Relaxed crystal structures

TiSiSe (P4/nmm), relaxed in r2SCAN:
{"group": "P4/nmm", "origin": 2, "cell": {"a": 3.422, "c": 8.966}, "sites": [["Si", "2a", 0.75, 0.25, 0], ["Ti", "2c", 0.25, 0.25, 0.2263], ["Se", "2c", 0.25, 0.25, 0.6543]]}

TiGeSe (P4/nmm), relaxed in r2SCAN:
{"group": "P4/nmm", "origin": 2, "cell": {"a": 3.598, "c": 7.914}, "sites": [["Ge", "2a", 0.75, 0.25, 0], ["Ti", "2c", 0.25, 0.25, 0.2623], ["Se", "2c", 0.25, 0.25, 0.6221]]}

TiInB (P-3m1), relaxed in r2SCAN:
{"group": "P-3m1", "cell": {"a": 3.112, "c": 10.499}, "sites": [["B", "2d", "1/3", "2/3", -0.0011], ["Ti", "2c", 0, 0, 0.1442], ["In", "2d", "1/3", "2/3", 0.3712]]}

TiInB (P-6m2), relaxed in r2SCAN:
{"group": "P-6m2", "cell": {"a": 3.112, "c": 10.627}, "sites": [["B", "1c", "1/3", "2/3", 0], ["B", "1e", "2/3", "1/3", 0], ["Ti", "2g", 0, 0, 0.1428], ["In", "2h", "1/3", "2/3", 0.3663]]}

TiInB (P-6m2), relaxed in PBEsol:
{"group": "P-6m2", "cell": {"a": 3.092, "c": 10.549}, "sites": [["B", "1c", "1/3", "2/3", 0], ["B", "1e", "2/3", "1/3", 0], ["Ti", "2g", 0, 0, 0.143], ["In", "2h", "1/3", "2/3", 0.3662]]}

TiInB (Cmcm), relaxed in r2SCAN:
{"group": "Cmcm", "cell": {"a": 3.234, "b": 18.807, "c": 3.022}, "sites": [["Ti", "4c", 0, 0.4346, 0.25], ["In", "4c", 0, 0.1723, 0.25], ["B", "4c", 0, 0.0209, 0.25]]}

TiInB (Cmmm), relaxed in r2SCAN:
{"group": "Cmmm", "cell": {"a": 3.041, "b": 18.913, "c": 3.224}, "sites": [["In", "4i", 0, 0.0784, 0], ["B", "4i", 0, 0.2296, 0], ["Ti", "4j", 0, 0.3148, 0.5]]}

TiAgB (P-3m1), relaxed in r2SCAN:
{"group": "P-3m1", "cell": {"a": 3.009, "c": 10.047}, "sites": [["B", "2d", "1/3", "2/3", -0.0011], ["Ti", "2c", 0, 0, 0.1546], ["Ag", "2d", "1/3", "2/3", 0.3831]]}

TiInB (P-6m2), relaxed in r2SCAN:
{"group": "P-6m2", "cell": {"a": 3.083, "c": 21.941}, "sites": [["In", "1c", "1/3", "2/3", 0], ["Ti", "2g", 0, 0, 0.1099], ["B", "2h", "1/3", "2/3", 0.1796], ["B", "2i", "2/3", "1/3", 0.1794], ["Ti", "2g", 0, 0, 0.2492], ["In", "2h", "1/3", "2/3", 0.3595], ["In", "1f", "2/3", "1/3", 0.5]]}

TiInB (Cm), relaxed in r2SCAN:
{"group": "Cm", "cell": {"a": 5.36, "b": 3.077, "c": 21.898, "beta": 96.32}, "sites": [["In", "2a", 0.3333, 0, 0], ["Ti", "2a", 0.0508, 0, 0.1108], ["Ti", "2a", 0.9507, 0, 0.8892], ["B", "2a", 0.4157, 0, 0.181], ["B", "2a", 0.7489, 0, 0.1808], ["B", "2a", 0.2526, 0, 0.819], ["B", "2a", 0.5859, 0, 0.8191], ["Ti", "2a", 0.1138, 0, 0.2511], ["Ti", "2a", 0.8877, 0, 0.7489], ["In", "2a", 0.4972, 0, 0.3618], ["In", "2a", 0.1676, 0, 0.6381], ["In", "2a", 0.0773, 0, 0.4972]]}

TiInB (P-3m1), relaxed in r2SCAN:
{"group": "P-3m1", "cell": {"a": 3.092, "c": 32.447}, "sites": [["B", "2d", "1/3", "2/3", -0.0004], ["Ti", "2c", 0, 0, 0.047], ["In", "2d", "1/3", "2/3", 0.1212], ["Ti", "2c", 0, 0, 0.1955], ["B", "2d", "1/3", "2/3", 0.2425], ["B", "2d", "1/3", "2/3", 0.7576], ["Ti", "2c", 0, 0, 0.2895], ["In", "2d", "1/3", "2/3", 0.363], ["In", "2d", "1/3", "2/3", 0.4549]]}
